Relaxed surfaces of Ti4ZnN2 (Cmcm)

Miller indices refer to the conventional cell with roughly a = 3.1 Å, b = 10.4 Å, c = 10.9 Å. A slab's termination, or an adsorbate's site, needn't be the most stable one. Unless it was free, the lattice is the bulk crystal's, which may come from another functional.

A (001) slab (4 N, 8 Ti and 2 Zn atoms), relaxed in r2SCAN with the first 5 atoms held:
14
Lattice="3.0806 0 0 1.5403 5.1749 0 0 0 23.8924" pbc="T T F"
Zn 3.081 1.149 11.158
Ti 3.081 4.302 11.158
Ti 1.54 2.506 12.734
N 3.081 3.791 13.201
Ti 0 0 13.85
Ti 3.081 2.593 7.393
N 1.54 1.366 7.793
Ti 3.081 0.029 8.547
N 3.081 3.803 9.075
Ti 1.54 2.551 9.592
N 1.54 1.393 14.464
Ti 3.081 2.697 15.009
Ti 1.54 0.82 16.384
Zn 1.54 3.784 16.877

A (023) slab (32 N, 64 Ti and 16 Zn atoms), relaxed in r2SCAN:
112
Lattice="6.1612 0 0 1.5403 18.8939 0 0 0 26.4979" pbc="T T F"
Ti 3.08 1.888 7.727
Ti 6.162 1.913 7.719
Ti 1.542 15.89 7.728
Ti 3.026 18.487 7.852
Ti 6.218 18.487 7.851
Ti 3.08 5.854 8.269
Ti 6.162 5.853 8.269
N 1.54 7.093 8.532
N 4.621 7.093 8.53
Zn 1.547 3.75 8.617
Zn 4.615 3.751 8.617
Zn 4.618 13.333 8.689
Zn 1.543 13.36 8.651
N 3.037 16.601 8.722
N 6.206 16.6 8.721
N 3.081 0.346 8.964
N 6.161 0.412 9.023
Ti 3.083 8.496 9.079
Ti 6.16 8.497 9.077
N 1.539 9.974 9.101
N 4.623 9.971 9.107
Ti 3.072 11.286 9.386
Ti 6.17 11.288 9.384
Ti 4.623 17.319 9.728
Ti 1.54 17.484 9.924
Ti 3.04 14.965 10.061
Ti 6.202 14.964 10.061
Ti 1.554 1.168 10.306
Ti 4.608 1.168 10.305
Ti 1.536 6.261 10.566
Ti 4.625 6.258 10.564
Ti 3.08 3.873 10.737
Ti 6.162 3.875 10.736
Ti 1.549 9.938 11.211
Ti 4.613 9.941 11.209
N 3.082 11.269 11.491
N 6.161 11.262 11.475
N 3.081 1.963 11.604
N 6.161 1.956 11.599
Zn 3.085 7.913 11.746
Zn 6.158 7.923 11.752
Ti 1.536 12.748 11.785
Ti 4.626 12.732 11.795
N 1.541 4.666 11.89
N 4.62 4.666 11.89
Zn 3.172 17.586 11.88
Zn 6.07 17.586 11.883
N 3.073 14.237 12.027
N 6.169 14.246 12.028
Ti 4.616 15.538 12.369
Ti 1.544 15.595 12.375
Ti 1.533 2.765 12.692
Ti 4.628 2.765 12.69
Ti 6.162 0.349 12.977
Ti 3.08 0.408 13.027
Ti 3.08 5.436 13.248
Ti 6.162 5.435 13.25
Ti 3.08 10.521 13.521
Ti 6.162 10.463 13.471
Ti 1.548 8.105 13.806
Ti 4.614 8.105 13.808
Ti 3.077 14.169 14.123
Ti 6.166 14.227 14.129
N 1.548 15.527 14.471
N 4.613 15.518 14.47
N 1.539 6.204 14.608
N 4.622 6.205 14.608
Zn 1.448 12.178 14.617
Zn 4.712 12.178 14.614
Zn 3.084 2.948 14.746
Ti 3.085 17.016 14.713
Ti 6.156 17.032 14.703
Zn 6.157 2.957 14.752
N 3.08 8.914 14.898
N 6.161 8.907 14.894
N 1.539 18.495 15.006
N 4.621 18.502 15.023
Ti 1.532 0.932 15.287
Ti 4.629 0.93 15.289
Ti 3.08 6.995 15.762
Ti 6.162 6.997 15.761
Ti 1.545 4.61 15.931
Ti 4.616 4.613 15.934
Ti 1.527 9.702 16.192
Ti 4.634 9.702 16.192
Ti 1.58 14.799 16.437
Ti 4.58 14.8 16.437
Ti 3.081 12.28 16.574
Ti 6.159 12.445 16.77
Ti 1.549 18.478 17.111
Ti 4.612 18.476 17.113
N 1.542 0.896 17.397
N 4.619 0.899 17.391
Ti 3.082 2.374 17.421
Ti 6.159 2.374 17.418
N 3.08 10.459 17.475
N 6.161 10.525 17.534
N 1.584 13.163 17.776
N 4.576 13.164 17.776
Zn 3.078 16.404 17.847
Zn 6.164 16.431 17.809
Zn 1.534 7.12 17.881
Zn 4.627 7.12 17.881
N 1.541 3.777 17.966
N 4.62 3.777 17.968
Ti 3.08 5.017 18.229
Ti 6.162 5.016 18.229
Ti 1.595 11.278 18.646
Ti 4.565 11.277 18.647
Ti 3.08 8.957 18.778
Ti 6.162 8.983 18.771
Ti 3.079 13.874 18.77

A (011) slab (12 N, 24 Ti and 6 Zn atoms), relaxed in r2SCAN with the first 19 atoms held:
42
Lattice="3.0806 0 0 0 14.936 0 0 0 26.011" pbc="T T F"
N 1.54 2.799 10.785
Ti 0 13.303 10.996
Ti 1.54 8.104 11.081
Ti 1.54 0.749 11.199
Zn 0 6.027 11.196
N 0 9.331 11.685
Ti 0 3.29 12.232
Ti 1.54 10.758 12.232
N 0 12.184 12.78
Zn 0 0.552 13.269
Ti 1.54 5.83 13.266
Ti 1.54 13.412 13.384
Ti 0 8.212 13.469
N 1.54 3.78 13.68
N 0 6.385 14.516
Ti 1.54 1.953 14.727
Ti 0 11.689 14.812
Ti 0 4.335 14.93
Zn 1.54 9.613 14.927
Zn 1.54 2.279 7.232
Ti 0 4.582 7.489
N 1.54 5.768 7.93
Ti 0 7.075 8.708
Ti 1.54 14.68 8.764
N 1.54 8.525 9.018
Zn 1.54 11.976 9.275
Ti 0 2.249 9.43
Ti 0 9.753 9.581
Ti 1.54 4.606 9.799
N 0 0.202 9.955
N 1.54 12.904 15.435
Ti 0 14.37 15.839
Ti 1.54 6.901 15.935
N 1.54 0.731 16.576
Ti 0 9.457 16.96
Ti 0 1.907 17.057
Zn 1.54 4.058 17.057
Ti 1.54 11.779 17.21
N 0 7.448 17.401
N 1.54 9.967 18.093
Ti 0 5.708 18.329
Ti 1.54 8.009 18.654
